Relaxed structures: Im-3 CoSb3(110) on F-43m CdTe(110)

1 cell of CoSb3(110) on 2 of CdTe(110), with [1-11] along [1-1-2]; the film is strained by +2.3% and +2.3% in the plane and −1.3% along its normal. The learned potential PET-MAD placed the film on the substrate, for up to three pairs of terminations. DFT then relaxed up to 6 Å on each side of the interface, with the rest of the substrate held and the rest of the film rigid, and the same atoms of each slab alone.

The interface (20 Cd, 16 Co, 48 Sb and 20 Te atoms), relaxed in r2SCAN+rVV10:
104
Lattice="4.6152 6.5269 0 -4.6152 6.5269 0 0 0 60.48" pbc="T T F"
Te -0.002 5.041 6.743
Te -0.002 11.568 6.743
Cd -2.311 3.733 7.549
Cd 2.304 3.733 7.549
Cd -0.001 6.459 9.163
Cd -0.001 12.986 9.163
Te -2.31 8.105 9.291
Te 2.305 8.105 9.291
Cd -2.308 3.263 11.554
Cd 2.308 3.264 11.554
Te 0 4.895 11.554
Te 0 11.422 11.554
Cd 0 0 13.861
Cd 0 6.527 13.861
Te -2.308 8.159 13.861
Te 2.308 8.159 13.861
Cd -2.308 3.264 16.169
Cd 2.308 3.264 16.169
Te 0 4.895 16.169
Te 0 11.422 16.169
Cd 0 0 18.477
Cd 0 6.527 18.477
Te -2.308 8.159 18.477
Te 2.308 8.159 18.477
Cd -2.308 3.264 20.784
Cd 2.308 3.263 20.784
Te 0 4.895 20.784
Te 0 11.422 20.784
Cd 0 0 23.092
Cd 0 6.527 23.092
Te -2.308 8.159 23.092
Te 2.308 8.159 23.092
Cd 2.297 3.281 25.339
Te 0.034 11.371 25.334
Cd -2.175 3.322 25.353
Te 0.088 4.978 25.451
Cd -0.074 0.151 27.416
Te 2.258 8.28 27.681
Te -2.276 8.216 27.787
Cd 0.192 6.08 28.166
Co -2.276 6.096 29.102
Sb 1.393 3.687 29.751
Sb -1.634 3.797 29.801
Sb 0.111 12.615 30.203
Sb -1.449 7.135 31.134
Sb 1.523 7.134 31.051
Co -2.367 9.334 32.038
Sb -0.046 10.437 32.024
Co 2.267 9.327 32.052
Sb -0.04 1.729 32.168
Sb -1.483 4.944 33.128
Sb 1.411 4.971 33.086
Sb -0.048 12.635 34.124
Sb -1.573 8.277 34.23
Sb 1.459 8.266 34.209
Co -2.354 6.05 35.217
Co 2.258 6.052 35.217
Sb -1.577 10.365 36.208
Sb 1.47 10.368 36.21
Sb -0.052 6.002 36.317
Sb 3.11 7.147 37.321
Sb -3.206 7.152 37.318
Sb -0.046 3.915 38.322
Sb -0.051 8.19 38.407
Co -2.356 9.313 38.364
Co 2.258 9.316 38.364
Sb 3.109 4.95 39.408
Sb -3.207 4.958 39.406
Sb -0.046 6.099 40.409
Sb -3.133 8.264 40.519
Sb 3.052 8.262 40.516
Co -2.357 6.052 41.512
Co 2.261 6.05 41.511
Sb -1.577 3.838 42.503
Sb 1.47 3.841 42.504
Sb -0.052 12.529 42.611
Sb -1.505 7.147 43.615
Sb 1.409 7.152 43.612
Sb -0.046 10.442 44.617
Sb -0.051 1.663 44.702
Co -2.357 9.316 44.659
Co 2.26 9.313 44.659
Sb -1.506 4.95 45.703
Sb 1.408 4.958 45.701
Sb -0.046 12.626 46.704
Sb -1.563 8.262 46.811
Sb 1.482 8.264 46.814
Co -2.354 6.05 47.806
Co 2.258 6.052 47.806
Sb -1.56 10.361 48.797
Sb 1.469 10.376 48.818
Sb -0.048 5.991 48.905
Sb -3.224 7.173 49.871
Sb 3.086 7.164 49.918
Sb -0.026 3.879 50.916
Sb -0.038 8.128 51.043
Co -2.358 9.266 50.967
Co 2.259 9.333 50.972
Sb 3.121 4.92 51.939
Sb -3.202 5.086 51.956
Sb -0.007 5.98 53.011
Sb -3.205 8.099 53.039
Sb 3.109 8.276 53.086
Co 2.267 6.139 53.799

The strained slab of Im-3 CoSb3(110) alone (16 Co and 48 Sb atoms), relaxed in r2SCAN+rVV10:
64
Lattice="4.6152 6.5269 0 -4.6152 6.5269 0 0 0 38.4" pbc="T T F"
Co -2.265 5.916 6.896
Sb -1.503 3.752 7.566
Sb 1.501 3.949 7.643
Sb 0.077 12.643 7.655
Sb 1.447 6.932 8.74
Sb -1.442 7.142 8.764
Sb 0.006 10.453 9.62
Co 2.308 9.232 9.715
Sb 0.021 1.633 9.785
Co -2.313 9.322 9.75
Sb -1.487 4.88 10.789
Sb 1.429 4.883 10.842
Sb 0.005 12.584 11.786
Sb -1.51 8.23 11.922
Sb 1.505 8.223 11.903
Co -2.301 6.001 12.908
Co 2.311 6.003 12.908
Sb -1.524 10.316 13.9
Sb 1.523 10.318 13.901
Sb 0.001 5.952 14.008
Sb -3.153 7.102 15.009
Sb 3.163 7.098 15.012
Sb 0.007 3.866 16.013
Sb 0.001 8.14 16.098
Co -2.303 9.264 16.056
Co 2.311 9.267 16.056
Sb -3.154 4.909 17.097
Sb 3.162 4.9 17.099
Sb 0.007 6.05 18.1
Sb -3.08 8.215 18.211
Sb 3.105 8.212 18.207
Co -2.304 6.003 19.203
Co 2.314 6.001 19.203
Sb -1.524 3.789 20.194
Sb 1.523 3.791 20.196
Sb 0.001 12.479 20.303
Sb -1.452 7.098 21.307
Sb 1.462 7.102 21.304
Sb 0.007 10.393 22.308
Sb 0.001 1.613 22.393
Co -2.304 9.267 22.35
Co 2.313 9.264 22.351
Sb -1.453 4.9 23.394
Sb 1.461 4.909 23.392
Sb 0.007 12.577 24.395
Sb -1.51 8.212 24.502
Sb 1.535 8.215 24.506
Co -2.301 6.001 25.497
Co 2.311 6.003 25.498
Sb -1.507 10.311 26.488
Sb 1.522 10.327 26.509
Sb 0.005 5.942 26.596
Sb -3.171 7.124 27.563
Sb 3.138 7.115 27.61
Sb 0.027 3.829 28.608
Sb 0.014 8.079 28.734
Co -2.305 9.217 28.658
Co 2.311 9.284 28.663
Sb 3.174 4.871 29.631
Sb -3.149 5.037 29.647
Sb 0.045 5.93 30.702
Sb -3.152 8.049 30.73
Sb 3.162 8.227 30.777
Co 2.32 6.09 31.491

The interface (20 Cd, 16 Co, 48 Sb and 20 Te atoms), relaxed in r2SCAN+rVV10:
104
Lattice="4.6152 6.5269 0 -4.6152 6.5269 0 0 0 60.48" pbc="T T F"
Te -0.002 5.041 6.683
Te -0.002 11.568 6.683
Cd -2.311 3.733 7.489
Cd 2.304 3.733 7.489
Cd -0.001 6.459 9.103
Cd -0.001 12.986 9.103
Te -2.31 8.105 9.231
Te 2.305 8.105 9.231
Cd -2.308 3.263 11.493
Cd 2.308 3.264 11.493
Te 0 4.895 11.493
Te 0 11.422 11.493
Cd 0 0 13.801
Cd 0 6.527 13.801
Te -2.308 8.159 13.801
Te 2.308 8.159 13.801
Cd -2.308 3.264 16.108
Cd 2.308 3.264 16.108
Te 0 4.895 16.108
Te 0 11.422 16.108
Cd 0 0 18.416
Cd 0 6.527 18.416
Te -2.308 8.159 18.416
Te 2.308 8.159 18.416
Cd -2.308 3.264 20.724
Cd 2.308 3.263 20.724
Te 0 4.895 20.724
Te 0 11.422 20.724
Cd 0 0 23.031
Cd 0 6.527 23.031
Te -2.308 8.159 23.031
Te 2.308 8.159 23.031
Cd 2.397 3.496 25.155
Cd -2.328 3.305 25.295
Te 0.005 4.892 25.404
Te 0.092 11.589 25.39
Te -1.822 8.128 27.224
Te 2.279 7.998 27.447
Cd 0.277 0.409 27.622
Cd 0.131 5.886 28.106
Co 1.326 9.545 29.113
Sb -0.978 9.076 29.755
Sb 0.749 11.816 29.876
Sb 2.409 5.18 29.996
Sb 0.603 1.891 30.932
Sb -0.802 6.418 30.94
Sb 2.271 8.432 31.073
Co 1.489 6.233 32.058
Co -3.142 6.282 32.054
Sb -2.384 4.045 33.022
Sb 0.654 3.977 32.965
Sb 3.798 6.239 33.145
Sb -2.286 7.364 34.147
Sb 0.623 7.344 34.151
Sb -0.84 10.652 35.141
Sb -0.846 1.872 35.226
Co 1.464 2.999 35.183
Co 1.465 9.523 35.184
Sb -2.301 5.159 36.227
Sb 0.614 5.168 36.225
Sb 3.774 6.309 37.228
Sb -2.358 8.471 37.335
Sb 0.687 8.474 37.339
Co -3.148 6.26 38.33
Co 1.463 6.262 38.331
Sb 2.244 4.048 39.322
Sb 0.675 10.577 39.324
Sb -0.847 6.211 39.431
Sb -4.001 7.361 40.431
Sb 2.315 7.357 40.435
Sb -0.84 4.125 41.436
Co 1.465 2.996 41.478
Sb -0.846 8.399 41.521
Co 1.464 9.526 41.478
Sb 2.314 5.159 42.522
Sb 0.614 11.695 42.52
Sb -0.841 6.309 43.523
Sb 0.687 1.947 43.633
Sb 2.257 8.471 43.63
Co -3.152 6.262 44.625
Co 1.467 6.26 44.625
Sb -2.372 4.048 45.617
Sb 0.675 4.05 45.618
Sb 3.768 6.211 45.725
Sb -2.3 7.357 46.729
Sb 0.615 7.361 46.726
Sb -0.84 10.652 47.73
Sb -0.846 1.872 47.816
Co 1.464 2.999 47.773
Co 1.465 9.523 47.773
Sb -2.306 5.159 48.767
Sb 0.624 5.169 48.78
Sb 3.766 6.28 49.825
Sb -2.346 8.499 49.951
Sb 0.67 8.517 49.984
Co -3.144 6.246 50.854
Co 1.45 6.269 50.908
Sb -0.861 5.763 51.733
Sb 2.254 4.107 51.993
Sb 0.641 10.637 51.992
Sb -4.004 7.312 52.917
Sb 2.38 7.343 52.992
Sb -1.113 3.589 53.549
Co 1.181 2.917 53.809

The strained slab of Im-3 CoSb3(110) alone (16 Co and 48 Sb atoms), relaxed in r2SCAN+rVV10:
64
Lattice="4.6152 6.5269 0 -4.6152 6.5269 0 0 0 38.4" pbc="T T F"
Co 1.393 9.716 6.853
Sb -0.896 9.051 7.118
Sb -3.713 5.376 7.639
Sb 2.638 5.236 7.692
Sb 0.757 1.969 8.631
Sb 2.365 8.507 8.677
Sb -0.736 6.901 9.021
Co 1.581 6.319 9.748
Co -3.028 6.383 9.822
Sb -2.269 4.095 10.694
Sb 0.773 4.068 10.664
Sb 3.893 6.337 10.848
Sb -2.2 7.446 11.925
Sb 0.735 7.433 11.893
Sb -0.744 1.962 12.946
Co 1.565 3.088 12.903
Co 1.567 9.612 12.903
Sb -0.738 10.741 12.861
Sb -2.199 5.249 13.947
Sb 0.715 5.257 13.945
Sb 3.876 6.398 14.948
Sb -2.256 8.56 15.055
Sb 0.789 8.563 15.058
Co -3.047 6.349 16.05
Co 1.565 6.351 16.05
Sb 2.345 4.137 17.042
Sb 0.777 10.667 17.043
Sb -0.745 6.301 17.151
Sb 2.417 7.446 18.154
Sb -3.899 7.45 18.151
Co 1.567 3.086 19.198
Sb -0.738 4.214 19.155
Sb -0.744 8.488 19.241
Co 1.565 9.615 19.198
Sb 2.416 5.249 20.242
Sb 0.716 11.784 20.24
Sb -0.739 6.398 21.242
Sb 2.359 8.56 21.35
Sb 0.789 2.036 21.353
Co 1.569 6.349 22.345
Co -3.05 6.351 22.345
Sb -2.27 4.137 23.337
Sb 0.777 4.14 23.338
Sb 3.87 6.301 23.445
Sb -2.198 7.446 24.449
Sb 0.716 7.45 24.446
Sb -0.744 1.962 25.535
Co 1.565 3.088 25.493
Co 1.567 9.612 25.493
Sb -0.738 10.741 25.45
Sb -2.204 5.248 26.487
Sb 0.726 5.259 26.5
Sb 3.868 6.37 27.545
Sb -2.244 8.588 27.671
Sb 0.772 8.607 27.704
Co -3.042 6.336 28.574
Co 1.552 6.359 28.628
Sb -0.759 5.853 29.453
Sb 2.356 4.197 29.713
Sb 0.742 10.726 29.712
Sb -3.902 7.401 30.636
Sb 2.482 7.432 30.712
Sb -1.011 3.678 31.269
Co 1.283 3.006 31.529
